Relaxed point defects in CaSr4O5 (C2/m)

Each is one defect in a periodic cell, named by the atoms that it adds and removes. Nearby atoms may have rearranged, and its site needn't be the most stable one. Unless it was free, the lattice is the bulk crystal's, which may come from another functional.

O in place of one Ca atom (Ca4O26Sr20, charge -1, atomic moments summing to 0.9 μB), loosely relaxed in r2SCAN:
50
Lattice="1.6229 -5.3946 7.6806 -4.3485 3.5964 7.6807 -5.9714 -8.991 0.0001" pbc="T T T"
O -1.702 -2.028 0.81
Sr -3.328 -3.643 1.552
O -4.914 -5.437 2.27
O -4.794 -9.004 2.537
Sr -6.506 -7.238 3.016
Sr -0.523 -1.78 3.014
O -2.181 -0.005 3.836
O -2.159 -7.186 3.869
O -2.186 -3.604 3.876
Sr -3.787 -1.806 4.648
Sr -3.778 -9.002 4.711
Sr -3.821 -5.418 4.671
O -5.403 -3.615 5.449
O -5.386 -10.864 5.485
O -5.403 -7.183 5.494
Sr -6.987 -9.048 6.177
Sr -1.094 -7.211 6.244
Sr -7.122 -5.425 6.216
Sr -1.066 -3.601 6.257
O -8.583 -7.448 6.908
O -2.787 -8.947 7.003
O -2.776 -5.407 6.967
O -2.811 -1.851 6.961
Ca -4.374 -10.861 7.723
Ca -4.36 -7.202 7.724
Ca -4.352 -3.613 7.676
Ca -4.316 0.064 7.668
O -5.866 -8.971 8.446
O -5.908 -5.394 8.425
O -5.902 -1.839 8.378
O -0.098 -3.36 8.539
Sr -7.672 -7.16 9.194
Sr -1.572 -5.375 9.185
Sr -7.696 -3.675 9.187
Sr -1.693 -1.746 9.251
O -3.296 -3.607 9.918
O -3.325 0.03 9.932
O -3.282 -7.187 9.96
Sr -4.976 -1.798 10.576
Sr -4.877 -5.38 10.727
Sr -4.903 -9.008 10.753
O -6.504 -7.214 11.533
O -6.55 -10.782 11.592
Sr -8.112 -8.96 12.396
Sr -2.135 -3.607 12.406
O -3.987 -1.804 12.722
O -3.775 -5.348 13.131
Sr -5.378 -7.164 13.855
O -3.412 -1.817 14.034
O -6.998 -8.776 14.585

O in place of one Ca atom (Ca4O26Sr20, charge -3, atomic moments summing to 0.9 μB), relaxed in r2SCAN:
50
Lattice="1.6229 -5.3946 7.6806 -4.3485 3.5964 7.6807 -5.9714 -8.991 0.0001" pbc="T T T"
O -1.621 -2.435 0.738
Sr -3.343 -3.704 1.551
O -4.92 -5.479 2.264
O -4.677 -8.986 2.523
Sr -0.535 -1.675 2.73
Sr -6.524 -7.324 2.78
O -2.181 -0.01 3.819
O -2.204 -3.597 3.858
Sr -3.741 -1.825 4.63
Sr -3.723 -8.969 4.694
Sr -3.788 -5.443 4.655
O -5.392 -3.611 5.404
O -5.33 -10.813 5.48
O -5.38 -7.186 5.489
Sr -6.967 -9.053 6.104
Sr -7.096 -5.409 6.157
Sr -0.849 -7.026 6.332
Sr -0.91 -3.683 6.257
O -8.564 -7.421 6.853
O -2.797 -1.848 6.932
O -2.792 -8.942 7.008
O -2.81 -5.403 6.963
Ca -4.346 -3.602 7.648
Ca -4.254 -0.017 7.607
Ca -4.317 -10.778 7.657
Ca -4.343 -7.198 7.681
O 0.352 -5.503 8.25
O -5.876 -1.954 8.346
O -6.013 -12.071 8.436
O -5.858 -8.889 8.418
O -5.876 -5.391 8.39
Sr -7.626 -7.137 9.148
Sr -7.645 -3.653 9.132
Sr -1.746 -5.36 9.237
Sr -1.701 -1.698 9.223
O -3.285 -7.209 9.947
O -3.3 -3.565 9.879
O -3.273 0.095 9.868
Sr -4.936 -1.725 10.647
Sr -4.897 -9.017 10.725
Sr -4.891 -5.343 10.745
O -6.502 -10.774 11.535
O -6.449 -7.191 11.5
O -6.484 -3.571 11.523
Sr -8.152 -8.97 12.365
Sr -2.143 -3.532 12.37
O -3.83 -1.77 12.74
O -3.721 -5.347 13.063
Sr -5.361 -7.107 13.839
O -6.956 -8.756 14.538

Sr in place of one O atom (Ca5O24Sr21, charge +2), loosely relaxed in r2SCAN:
50
Lattice="1.6229 -5.3946 7.6806 -4.3485 3.5964 7.6807 -5.9714 -8.991 0.0001" pbc="T T T"
O -1.524 -1.788 0.741
Sr -3.298 -3.589 1.515
O -4.932 -9.004 2.216
O -4.932 -5.369 2.244
Sr -6.487 -7.149 3.07
Sr -0.514 -1.851 3.07
O -2.217 -3.569 3.819
O -2.167 0.006 3.835
O -2.258 -7.186 3.898
Sr -3.837 -1.756 4.517
Sr -3.913 -9.047 4.554
Sr -3.844 -5.358 4.643
O -5.439 -10.792 5.44
O -5.455 -7.233 5.423
O -5.469 -3.525 5.392
Sr -7.171 -9.024 6.118
Sr -7.126 -5.407 6.095
Sr -1.094 -3.575 6.129
Sr -1.118 -7.153 6.226
O -2.659 -5.345 6.837
O -2.827 -9.082 6.897
O -8.802 -7.177 6.937
O -2.833 -1.702 6.891
Ca -4.514 -7.78 7.435
Ca -4.512 -3.008 7.4
Ca -10.261 -5.403 7.649
Ca -4.401 -10.931 7.666
Ca -4.389 0.13 7.682
O -5.968 -9.139 8.378
O 0.106 -3.601 8.394
O -5.975 -1.685 8.405
Sr -3.977 -5.38 8.634
Sr -7.707 -7.27 9.201
Sr -1.227 -5.37 9.241
Sr -7.7 -3.552 9.237
Sr -1.684 -1.829 9.183
O -3.347 -7.186 9.884
O -3.34 -3.617 9.936
O -3.315 -0.051 9.925
Sr -4.95 -9.003 10.706
Sr -4.957 -1.801 10.736
Sr -5.09 -5.39 11.201
O -6.557 -10.812 11.492
O -6.598 -7.227 11.544
Sr -8.206 -9.037 12.304
Sr -2.225 -3.59 12.307
O -3.83 -1.822 13.106
O -3.819 -5.415 13.205
Sr -5.592 -7.237 13.88
O -7.182 -9.034 14.639

Sr in place of one O atom (Ca5O24Sr21, charge +4), loosely relaxed in r2SCAN:
50
Lattice="1.6229 -5.3946 7.6806 -4.3485 3.5964 7.6807 -5.9714 -8.991 0.0001" pbc="T T T"
O -1.564 -1.756 0.749
Sr -3.242 -3.554 1.528
O -4.855 -8.987 2.245
O -4.942 -5.364 2.292
Sr -6.541 -7.216 2.998
Sr -0.562 -1.789 3.075
O -2.248 -3.565 3.843
O -2.216 0.025 3.821
Sr -3.786 -9.046 4.568
Sr -3.805 -5.4 4.635
Sr -3.745 -1.758 4.642
O -5.397 -10.754 5.458
O -5.36 -7.027 5.903
O -5.341 -3.754 5.92
Sr -7.286 -5.399 5.999
Sr -7.069 -8.952 6.144
Sr -1.081 -3.577 6.147
Sr -1.095 -7.205 6.187
O -2.698 -9.233 6.885
O -2.608 -5.407 6.865
O -2.696 -1.579 6.868
O -8.793 -7.131 6.956
Ca -4.384 -11.023 7.638
Ca -4.286 -8.044 7.631
Ca 1.595 -5.398 7.684
Ca -4.305 -2.713 7.684
Ca -4.395 0.241 7.682
Sr -4.582 -5.381 7.822
O 0.066 -3.633 8.432
O -5.991 -9.143 8.472
O -6.026 -1.646 8.476
Sr -7.75 -7.342 9.234
Sr -1.59 -5.397 9.182
Sr -1.629 -1.839 9.194
Sr -7.747 -3.445 9.257
O -3.584 -7.075 9.614
O -3.578 -3.735 9.606
O -3.325 -0.04 9.888
Sr -4.958 -9.012 10.692
Sr -4.96 -1.777 10.783
Sr -4.874 -5.4 11.028
O -6.555 -10.821 11.489
O -6.519 -7.208 11.472
O -6.556 -3.636 11.484
Sr -8.23 -8.998 12.293
Sr -2.223 -3.603 12.34
O -3.808 -1.824 13.081
O -3.772 -5.455 13.152
Sr -5.48 -7.278 13.871
O -7.164 -9.065 14.651

Sr in place of one O atom (Ca5O24Sr21, charge -2), loosely relaxed in r2SCAN:
50
Lattice="1.6229 -5.3946 7.6806 -4.3485 3.5964 7.6807 -5.9714 -8.991 0.0001" pbc="T T T"
Ca -5.984 -8.985 0.05
O -1.508 -1.834 0.639
Sr -3.233 -3.533 1.527
O -4.803 -8.98 2.196
O -4.853 -5.366 2.222
Sr -6.431 -7.113 3.003
Sr -0.458 -1.865 2.98
O -2.171 -3.702 3.818
Sr -2.165 -0.009 3.842
Sr -3.858 -8.982 4.618
Sr -3.806 -5.395 4.626
Sr -3.882 -1.874 4.668
O -5.456 -3.623 5.449
O -5.315 -10.818 5.504
O -5.341 -7.156 5.508
Sr -7.078 -5.453 6.143
Sr -1.095 -3.521 6.123
Sr -1.1 -7.184 6.152
Sr -7.014 -9 6.268
O -2.798 -8.976 6.946
O -2.816 -5.38 6.917
O -8.801 -7.151 7.032
O -2.828 -1.855 7.026
Ca -4.325 -0.001 7.623
Ca -4.328 -10.789 7.672
Ca -4.345 -7.191 7.676
Ca -4.355 -3.592 7.679
O 0.113 -3.533 8.324
O -5.869 -9.001 8.434
O -5.889 -5.404 8.405
O -5.901 -1.792 8.389
Sr -1.672 -5.379 9.085
Sr -7.588 -7.196 9.2
Sr -7.577 -3.597 9.182
Sr -1.622 -1.868 9.228
O -3.347 -7.225 9.843
O -3.373 -3.562 9.847
O -3.235 -0.027 9.913
Sr -4.879 -8.987 10.726
Sr -4.828 -5.398 10.733
Sr -4.89 -1.799 10.695
O -6.517 -10.678 11.533
O -6.518 -7.182 11.526
O -6.516 -3.603 11.506
Sr -8.145 -8.985 12.338
Sr -2.256 -3.525 12.371
O -3.829 -1.767 13.119
O -3.884 -5.399 13.156
Sr -5.457 -7.187 13.85
O -7.133 -8.992 14.643

Sr in place of one O atom (Ca5O24Sr21, charge -4), loosely relaxed in r2SCAN:
50
Lattice="1.6229 -5.3946 7.6806 -4.3485 3.5964 7.6807 -5.9714 -8.991 0.0001" pbc="T T T"
Ca -0.03 0.009 0.094
O -1.485 -1.881 0.562
Sr -3.213 -3.491 1.538
O -4.725 -8.971 2.187
O -4.811 -5.34 2.208
Sr -0.417 -1.917 2.933
Sr -6.384 -7.075 2.989
O -2.164 -3.769 3.807
Sr -2.169 -0.007 3.83
Sr -3.881 -8.977 4.611
Sr -3.808 -5.397 4.613
Sr -3.926 -1.912 4.684
O -5.246 -10.825 5.545
O -5.274 -7.134 5.55
O -5.499 -3.648 5.463
Sr -1.124 -7.176 6.138
Sr -7.098 -5.496 6.134
Sr -1.103 -3.473 6.098
Sr -6.982 -9.006 6.324
O -2.798 -8.957 6.949
O -2.853 -5.37 6.884
O -8.827 -7.106 7.11
O -2.852 -1.91 7.06
Ca -4.307 -0.006 7.58
Ca -4.306 -10.772 7.686
Ca -4.344 -7.192 7.677
Ca -4.378 -3.609 7.665
O 0.139 -3.478 8.291
O -5.888 -5.426 8.403
O -5.905 -1.784 8.381
O -5.831 -9.008 8.466
Sr -1.706 -5.377 9.028
Sr -7.564 -7.207 9.212
Sr -7.55 -3.598 9.168
Sr -1.613 -1.919 9.257
O -3.41 -7.244 9.804
O -3.444 -3.556 9.807
O -3.19 -0.062 9.903
Sr -4.876 -8.983 10.738
Sr -4.806 -5.402 10.743
Sr -4.894 -1.805 10.677
O -6.522 -10.606 11.544
O -6.528 -7.183 11.537
O -6.508 -3.601 11.494
Sr -8.143 -8.979 12.355
Sr -2.297 -3.474 12.42
O -3.875 -1.733 13.127
O -3.958 -5.409 13.166
Sr -5.483 -7.186 13.862
O -7.131 -9 14.65

Sr in place of one O atom (Ca5O24Sr21, charge +3, atomic moments summing to 0.3 μB), loosely relaxed in r2SCAN:
50
Lattice="1.6229 -5.3946 7.6806 -4.3485 3.5964 7.6807 -5.9714 -8.991 0.0001" pbc="T T T"
O -1.548 -1.767 0.751
Sr -3.272 -3.586 1.517
O -4.911 -9 2.239
O -4.942 -5.366 2.258
Sr -6.498 -7.178 3.072
Sr -0.54 -1.824 3.072
O -2.235 -3.557 3.829
O -2.199 0.018 3.818
O -2.215 -7.211 3.859
Sr -3.817 -1.755 4.537
Sr -3.862 -9.037 4.551
Sr -3.818 -5.384 4.659
O -5.416 -10.766 5.46
O -5.402 -3.599 5.543
O -5.402 -7.171 5.582
Sr -7.137 -8.989 6.123
Sr -7.168 -5.401 6.073
Sr -1.079 -3.573 6.133
Sr -1.112 -7.159 6.222
O -2.755 -9.158 6.888
O -8.803 -7.155 6.938
O -2.643 -5.352 6.867
O -2.777 -1.632 6.867
Ca -4.402 -7.945 7.49
Ca -4.393 -2.876 7.489
Ca -4.392 -10.99 7.673
Ca -10.295 -5.399 7.676
Ca -4.387 0.183 7.686
O -5.979 -9.134 8.429
Sr -4.288 -5.412 8.374
O 0.085 -3.619 8.427
O -5.988 -1.693 8.429
Sr -7.724 -7.293 9.218
Sr -1.401 -5.368 9.208
Sr -1.664 -1.829 9.191
Sr -7.726 -3.514 9.259
O -3.465 -7.131 9.731
O -3.485 -3.677 9.715
O -3.315 -0.039 9.915
Sr -4.946 -9.012 10.726
Sr -4.959 -1.779 10.747
Sr -4.985 -5.392 11.172
O -6.558 -10.816 11.51
O -6.551 -7.21 11.507
Sr -8.21 -9.016 12.307
Sr -2.216 -3.587 12.328
O -3.822 -1.824 13.087
O -3.797 -5.421 13.2
Sr -5.544 -7.268 13.877
O -7.175 -9.049 14.648

Sr in place of one O atom (Ca5O24Sr21, charge +1, atomic moments summing to 0.4 μB), relaxed in r2SCAN:
50
Lattice="1.6229 -5.3946 7.6806 -4.3485 3.5964 7.6807 -5.9714 -8.991 0.0001" pbc="T T T"
O -1.513 -1.772 0.739
Sr -3.297 -3.583 1.517
O -4.92 -9.012 2.222
O -4.937 -5.355 2.24
Sr -6.488 -7.148 3.063
Sr -0.519 -1.859 3.066
O -2.208 -3.587 3.825
O -2.144 0.005 3.84
O -2.286 -7.195 3.926
Sr -3.833 -1.745 4.521
Sr -3.922 -9.046 4.567
Sr -3.854 -5.362 4.642
O -5.451 -10.809 5.427
O -5.468 -7.241 5.422
O -5.472 -3.508 5.372
Sr -7.171 -9.029 6.127
Sr -7.122 -5.4 6.097
Sr -1.103 -3.593 6.137
Sr -1.126 -7.159 6.222
O -2.671 -5.356 6.808
O -2.845 -9.09 6.913
O -8.796 -7.175 6.949
O -2.83 -1.704 6.905
Ca -4.546 -2.994 7.395
Ca -4.53 -7.763 7.455
Ca -4.401 -10.938 7.666
Ca -10.276 -5.408 7.656
Ca -4.395 0.137 7.677
O -5.95 -9.208 8.348
O 0.109 -3.622 8.398
O -5.955 -1.593 8.375
Sr -4.031 -5.36 8.615
Sr -7.687 -7.275 9.208
Sr -7.694 -3.551 9.239
Sr -1.679 -1.842 9.182
Sr -1.28 -5.384 9.255
O -3.229 -7.144 9.912
O -3.316 -0.059 9.925
O -3.255 -3.641 10.002
Sr -4.952 -8.941 10.678
Sr -4.956 -1.847 10.705
Sr -5.103 -5.385 11.133
O -6.54 -10.795 11.488
O -6.632 -7.23 11.588
Sr -8.208 -9.046 12.305
Sr -2.22 -3.595 12.312
O -3.829 -1.828 13.112
O -3.826 -5.414 13.187
Sr -5.591 -7.222 13.871
O -7.185 -9.041 14.643

Sr in place of one O atom (Ca5O24Sr21, charge -1, atomic moments summing to 0.5 μB), loosely relaxed in r2SCAN:
50
Lattice="1.6229 -5.3946 7.6806 -4.3485 3.5964 7.6807 -5.9714 -8.991 0.0001" pbc="T T T"
Ca -5.982 -8.976 0.05
O -1.512 -1.816 0.648
Sr -3.233 -3.541 1.529
O -4.826 -8.978 2.188
O -4.851 -5.364 2.224
Sr -6.385 -7.081 3.006
Sr -0.426 -1.893 2.954
O -2.158 -3.654 3.832
Sr -2.173 0.001 3.834
Sr -3.861 -8.986 4.624
Sr -3.792 -5.399 4.628
Sr -3.923 -1.906 4.664
O -5.457 -3.624 5.446
O -5.335 -10.823 5.497
O -5.339 -7.146 5.506
Sr -7.078 -5.444 6.142
Sr -1.09 -3.532 6.14
Sr -1.11 -7.19 6.153
Sr -6.968 -8.986 6.3
O -2.794 -8.976 6.946
O -2.821 -5.384 6.913
O -8.797 -7.17 7.024
O -2.836 -1.852 7.011
Ca -4.328 -0.01 7.622
Ca -4.323 -10.794 7.667
Ca -4.344 -7.19 7.677
Ca -4.362 -3.589 7.685
O 0.12 -3.537 8.34
O -5.864 -8.997 8.438
O -5.895 -5.404 8.405
O -5.899 -1.789 8.393
Sr -1.718 -5.395 9.05
Sr -7.577 -7.191 9.201
Sr -7.564 -3.594 9.172
Sr -1.624 -1.857 9.211
O -3.348 -7.234 9.847
O -3.35 -3.558 9.854
O -3.24 -0.026 9.917
Sr -4.894 -8.983 10.722
Sr -4.826 -5.395 10.725
Sr -4.903 -1.812 10.693
O -6.528 -10.728 11.518
O -6.516 -7.177 11.527
O -6.517 -3.609 11.508
Sr -8.131 -8.974 12.34
Sr -2.289 -3.496 12.399
O -3.825 -1.768 13.115
O -3.861 -5.403 13.163
Sr -5.47 -7.192 13.862
O -7.136 -8.995 14.64

Sr in place of one O atom (Ca5O24Sr21, charge -3, atomic moments summing to 0.4 μB), loosely relaxed in r2SCAN:
50
Lattice="1.6229 -5.3946 7.6806 -4.3485 3.5964 7.6807 -5.9714 -8.991 0.0001" pbc="T T T"
Ca -5.994 -8.98 0.072
O -1.496 -1.858 0.599
Sr -3.222 -3.512 1.528
O -4.761 -8.975 2.188
O -4.829 -5.35 2.212
Sr -6.406 -7.091 2.993
Sr -0.432 -1.891 2.953
O -2.172 -3.739 3.805
Sr -2.157 -0.011 3.847
Sr -3.871 -8.98 4.612
Sr -3.809 -5.395 4.618
Sr -3.905 -1.894 4.677
O -5.269 -10.821 5.525
O -5.314 -7.146 5.53
O -5.481 -3.637 5.458
Sr -1.112 -7.178 6.143
Sr -7.088 -5.472 6.142
Sr -1.098 -3.489 6.102
Sr -6.995 -9.005 6.306
O -2.798 -8.963 6.944
O -2.838 -5.372 6.892
O -8.812 -7.127 7.073
O -2.843 -1.887 7.051
Ca -4.314 -0.007 7.6
Ca -4.315 -10.781 7.678
Ca -4.345 -7.19 7.675
Ca -4.369 -3.6 7.672
O 0.128 -3.502 8.297
O -5.89 -5.417 8.406
O -5.906 -1.788 8.382
O -5.849 -9.009 8.458
Sr -1.692 -5.376 9.047
Sr -7.575 -7.203 9.21
Sr -7.562 -3.598 9.176
Sr -1.617 -1.901 9.249
O -3.376 -7.235 9.82
O -3.419 -3.558 9.825
O -3.208 -0.048 9.913
Sr -4.879 -8.987 10.732
Sr -4.815 -5.4 10.739
Sr -4.895 -1.801 10.683
O -6.516 -10.64 11.547
O -6.521 -7.182 11.533
O -6.514 -3.603 11.5
Sr -8.142 -8.983 12.349
Sr -2.281 -3.5 12.399
O -3.856 -1.746 13.119
O -3.927 -5.405 13.165
Sr -5.473 -7.186 13.856
O -7.129 -8.997 14.65

Ca in place of one O atom (Ca6O24Sr20, charge +2), loosely relaxed in r2SCAN:
50
Lattice="1.6229 -5.3946 7.6806 -4.3485 3.5964 7.6807 -5.9714 -8.991 0.0001" pbc="T T T"
O -1.632 -1.785 0.789
Sr -3.25 -3.586 1.527
O -4.874 -5.407 2.263
Sr -6.546 -7.113 3.094
Sr -0.735 -1.78 3.454
O -2.207 -3.608 3.882
O -2.21 0.043 3.925
Sr -3.877 -1.816 4.607
Sr -3.775 -8.943 4.707
Sr -3.802 -5.408 4.66
O -5.432 -10.764 5.516
O -5.413 -7.177 5.456
O -5.404 -3.583 5.472
Sr -7.038 -8.918 6.237
Sr -1.052 -7.164 6.191
Sr -7.03 -5.346 6.185
Sr -1.19 -3.579 6.218
O -8.663 -7.13 6.924
O -2.811 -1.834 6.94
O -2.777 -8.948 6.971
O -2.765 -5.398 6.99
Ca -4.456 -13.83 7.419
Ca -4.448 -0.439 7.507
Ca -4.333 -10.655 7.707
Ca -4.223 -7.156 7.687
Ca -4.329 -3.682 7.697
O -5.81 -8.971 8.438
O -5.794 -5.36 8.422
O 0.051 -3.477 8.423
O -5.9 -1.862 8.409
Ca -3.856 1.864 8.709
Sr -7.134 -7.161 9.248
Sr -1.612 -5.358 9.25
Sr -7.566 -3.541 9.201
Sr -1.629 -1.763 9.213
O -3.254 -7.171 9.932
O -3.239 -3.54 9.946
O -3.298 0.093 9.859
Sr -4.882 -1.782 10.746
Sr -4.794 -9.015 10.774
Sr -4.799 -5.312 10.778
O -6.531 -10.729 11.539
O -6.444 -7.155 11.537
O -6.5 -3.582 11.529
Sr -8.152 -8.88 12.21
Sr -2.172 -3.539 12.347
O -3.806 -1.703 13.093
O -3.782 -5.393 13.154
Sr -5.482 -7.194 13.831
O -7.155 -8.862 14.582

Ca in place of one O atom (Ca6O24Sr20, charge +4), loosely relaxed in r2SCAN:
50
Lattice="1.6229 -5.3946 7.6806 -4.3485 3.5964 7.6807 -5.9714 -8.991 0.0001" pbc="T T T"
O -1.565 -1.755 0.745
Sr -3.248 -3.545 1.527
O -4.853 -8.981 2.254
O -4.94 -5.369 2.301
Sr -6.563 -7.219 2.97
Sr -0.558 -1.783 3.071
O -2.227 -7.221 3.796
O -2.253 -3.562 3.839
O -2.211 0.022 3.83
Sr -3.768 -9.057 4.578
Sr -3.794 -5.393 4.619
Sr -3.735 -1.752 4.661
O -5.401 -10.74 5.459
O -5.346 -6.946 6.036
Sr -7.299 -5.398 6.035
O -5.331 -3.816 6.029
Sr -1.079 -3.575 6.14
Sr -7.064 -8.941 6.161
Sr -1.092 -7.22 6.17
O -2.565 -5.409 6.835
O -2.706 -9.228 6.888
O -2.701 -1.575 6.878
O -8.81 -7.139 6.958
Ca -4.385 -11.017 7.635
Ca -4.294 -8.037 7.685
Ca -4.466 -5.377 7.652
Ca 1.583 -5.399 7.68
Ca -4.314 -2.723 7.725
Ca -4.401 0.233 7.683
O 0.06 -3.632 8.423
O -6 -9.171 8.488
O -6.028 -1.616 8.482
Sr -7.746 -7.336 9.229
Sr -1.613 -5.402 9.174
Sr -7.74 -3.451 9.239
Sr -1.638 -1.847 9.2
O -3.593 -7.048 9.597
O -3.594 -3.771 9.575
O -3.325 -0.042 9.885
Sr -4.965 -9.023 10.693
Sr -4.964 -1.774 10.793
Sr -4.885 -5.4 10.971
O -6.545 -10.82 11.498
O -6.522 -7.222 11.481
Sr -8.238 -8.999 12.289
Sr -2.22 -3.608 12.339
O -3.778 -5.461 13.121
O -3.802 -1.828 13.078
Sr -5.472 -7.267 13.876
O -7.178 -9.054 14.645

Ca in place of one O atom (Ca6O24Sr20, charge -2), loosely relaxed in r2SCAN:
50
Lattice="1.6229 -5.3946 7.6806 -4.3485 3.5964 7.6807 -5.9714 -8.991 0.0001" pbc="T T T"
O -1.62 -1.935 0.742
Sr -3.235 -3.607 1.554
O -4.873 -5.426 2.263
Sr -6.534 -7.134 3.101
Sr -0.732 -1.786 3.38
O -2.233 -3.658 3.901
O -2.257 0.034 4
Sr -3.763 -8.982 4.727
Sr -3.816 -5.425 4.688
Sr -3.846 -1.813 4.655
O -5.397 -7.187 5.518
O -5.386 -3.612 5.518
O -5.451 -10.766 5.587
Sr -1.026 -7.166 6.196
Sr -1.153 -3.564 6.201
Sr -7.036 -8.943 6.253
Sr -7.112 -5.375 6.293
O -8.736 -7.321 6.9
O -2.739 -8.94 7.004
O -2.725 -5.412 6.987
O -2.806 -1.834 6.952
Ca -4.4 -13.807 7.421
Ca -4.36 -0.236 7.583
Ca -4.33 -10.652 7.712
Ca -4.244 -7.152 7.731
Ca -4.287 -3.646 7.712
O -5.683 -5.355 8.445
O 0.048 -3.398 8.382
O -5.842 -1.84 8.413
O -5.746 -8.978 8.458
Ca -3.782 2.132 8.863
Sr -7.215 -7.186 9.238
Sr -1.483 -5.394 9.245
Sr -7.535 -3.569 9.192
Sr -1.621 -1.745 9.233
O -3.327 0.016 9.768
O -3.2 -7.18 9.968
O -3.191 -3.558 9.951
Sr -4.86 -1.773 10.731
Sr -4.828 -9.013 10.805
Sr -4.774 -5.34 10.768
O -6.488 -3.595 11.542
O -6.556 -10.738 11.56
O -6.312 -7.14 11.574
Sr -8.158 -8.79 12.157
Sr -2.185 -3.536 12.367
O -3.779 -5.388 13.131
O -3.817 -1.698 13.077
Sr -5.412 -7.181 13.857
O -7.16 -8.736 14.525

Ca in place of one O atom (Ca6O24Sr20, charge -4), relaxed in r2SCAN:
50
Lattice="1.6229 -5.3946 7.6806 -4.3485 3.5964 7.6807 -5.9714 -8.991 0.0001" pbc="T T T"
Ca -0.031 0.007 0.087
O -1.491 -1.87 0.571
Sr -3.214 -3.494 1.541
O -4.736 -8.974 2.191
O -4.81 -5.339 2.21
Sr -6.408 -7.093 2.993
Sr -0.431 -1.895 2.952
O -2.165 -3.759 3.807
Ca -2.168 -0.006 3.838
Sr -3.88 -8.98 4.613
Sr -3.814 -5.393 4.613
Sr -3.91 -1.901 4.682
O -5.257 -10.825 5.539
O -5.297 -7.144 5.542
O -5.504 -3.655 5.465
Sr -1.116 -7.176 6.138
Sr -7.101 -5.496 6.138
Sr -1.104 -3.479 6.1
Sr -6.996 -9.009 6.311
O -2.853 -5.376 6.88
O -2.8 -8.963 6.951
O -8.823 -7.12 7.102
O -2.849 -1.903 7.059
Ca -4.308 -0.006 7.591
Ca -4.316 -10.778 7.688
Ca -4.347 -7.192 7.677
Ca -4.373 -3.607 7.667
O 0.131 -3.491 8.295
O -5.89 -5.421 8.408
O -5.91 -1.795 8.38
O -5.839 -9.011 8.477
Sr -1.691 -5.374 9.046
Sr -7.577 -7.209 9.213
Sr -7.56 -3.601 9.176
Sr -1.615 -1.919 9.255
O -3.393 -7.238 9.811
O -3.437 -3.559 9.816
O -3.19 -0.065 9.907
Sr -4.87 -8.99 10.741
Sr -4.808 -5.407 10.748
Sr -4.891 -1.798 10.681
O -6.525 -10.621 11.55
O -6.524 -7.187 11.54
O -6.516 -3.604 11.492
Sr -8.152 -8.987 12.357
Sr -2.28 -3.503 12.4
O -3.875 -1.736 13.127
O -3.951 -5.408 13.168
Sr -5.477 -7.186 13.856
O -7.13 -8.993 14.655

Ca in place of one O atom (Ca6O24Sr20, charge +3, atomic moments summing to 0.3 μB), loosely relaxed in r2SCAN:
50
Lattice="1.6229 -5.3946 7.6806 -4.3485 3.5964 7.6807 -5.9714 -8.991 0.0001" pbc="T T T"
O -1.58 -1.774 0.736
Sr -3.171 -3.593 1.53
O -4.886 -8.978 2.279
O -4.913 -5.403 2.257
Sr -6.549 -7.225 3.036
Sr -0.576 -1.759 3.072
O -2.181 -3.582 3.855
O -2.209 0.024 3.871
Sr -3.687 -5.403 4.397
Sr -3.811 -9.015 4.641
Sr -3.794 -1.789 4.645
O -5.44 -10.765 5.47
O -5.372 -7.089 5.702
O -5.384 -3.71 5.675
Sr -7.509 -5.425 6.026
Sr -7.063 -8.97 6.189
Sr -1.102 -7.2 6.169
Sr -1.103 -3.577 6.188
O -2.755 -5.403 6.934
O -2.746 -9.141 6.958
O -8.839 -7.173 6.972
Ca -4.874 -5.392 6.962
O -2.759 -1.636 6.954
Ca -4.378 -10.94 7.681
Ca 1.522 -5.403 7.71
Ca -4.376 0.155 7.686
Ca -4.2 -7.805 7.85
Ca -4.2 -2.986 7.837
O 0.055 -3.616 8.444
O -5.892 -9.073 8.488
O -5.91 -1.729 8.453
Sr -1.679 -5.396 9.206
Sr -7.706 -3.55 9.198
Sr -1.586 -1.773 9.236
Sr -7.717 -7.271 9.252
O -3.329 -7.24 9.92
O -3.341 -3.591 9.88
O -3.314 0.006 9.921
Sr -4.909 -9.026 10.812
Sr -4.884 -5.42 10.848
Sr -4.867 -1.768 10.793
O -6.582 -10.803 11.502
O -6.533 -7.209 11.524
O -6.532 -3.624 11.48
Sr -8.259 -8.95 12.303
Sr -2.285 -3.63 12.285
O -3.829 -5.428 13.109
O -3.826 -1.794 13.143
Sr -5.456 -7.221 13.873
O -7.204 -9.027 14.64

Ca in place of one O atom (Ca6O24Sr20, charge -1, atomic moments summing to 0.4 μB), loosely relaxed in r2SCAN:
50
Lattice="1.6229 -5.3946 7.6806 -4.3485 3.5964 7.6807 -5.9714 -8.991 0.0001" pbc="T T T"
O -1.581 -1.925 0.738
Sr -3.225 -3.604 1.548
O -4.865 -5.414 2.259
Sr -6.54 -7.128 3.093
Sr -0.735 -1.777 3.439
O -2.223 -3.634 3.903
O -2.24 0.033 3.989
Sr -3.863 -1.806 4.648
Sr -3.756 -8.971 4.706
Sr -3.801 -5.433 4.677
O -5.41 -7.184 5.501
O -5.396 -3.619 5.507
O -5.453 -10.752 5.575
Sr -1.033 -7.172 6.19
Sr -1.161 -3.567 6.213
Sr -7.049 -8.935 6.263
Sr -7.084 -5.367 6.265
O -8.739 -7.28 6.924
O -2.749 -8.939 6.997
O -2.727 -5.407 6.991
O -2.813 -1.842 6.957
Ca -4.429 -13.799 7.432
Ca -4.394 -0.287 7.565
Ca -4.331 -10.64 7.711
Ca -4.22 -7.147 7.706
Ca -4.295 -3.658 7.716
O -5.704 -5.371 8.441
O 0.052 -3.403 8.389
O -5.861 -1.858 8.411
O -5.772 -8.955 8.465
Ca -3.785 2.05 8.849
Sr -1.508 -5.384 9.249
Sr -7.552 -3.563 9.198
Sr -1.622 -1.753 9.232
Sr -7.16 -7.158 9.263
O -3.321 0.024 9.786
O -3.195 -7.177 9.95
O -3.198 -3.555 9.953
Sr -4.864 -1.768 10.733
Sr -4.792 -9.019 10.801
Sr -4.77 -5.331 10.772
O -6.469 -3.584 11.53
O -6.537 -10.725 11.575
O -6.324 -7.161 11.557
Sr -8.164 -8.807 12.178
Sr -2.172 -3.546 12.366
O -3.779 -5.392 13.14
O -3.799 -1.688 13.085
Sr -5.431 -7.176 13.851
O -7.165 -8.772 14.544
